Relaxed crystal structures

Ag2ZrTeO6 (R-3), relaxed in r2SCAN:
{"group": "R-3", "cell": {"a": 5.553, "c": 13.817}, "sites": [["Ag", "6c", 0, 0, 0.2497], ["Zr", "3a", 0, 0, 0], ["Te", "3b", 0, 0, 0.5], ["O", "18f", 0.0159, 0.438, 0.2467]]}

Li2ZrWO6 (R3), relaxed in r2SCAN:
{"group": "R3", "cell": {"a": 5.168, "c": 13.906}, "sites": [["Li", "3a", 0, 0, 0], ["Li", "3a", 0, 0, 0.5076], ["Zr", "3a", 0, 0, 0.2225], ["W", "3a", 0, 0, 0.7178], ["O", "9b", 0.0071, 0.3772, 0.4514], ["O", "9b", 0.0488, 0.6854, 0.291]]}
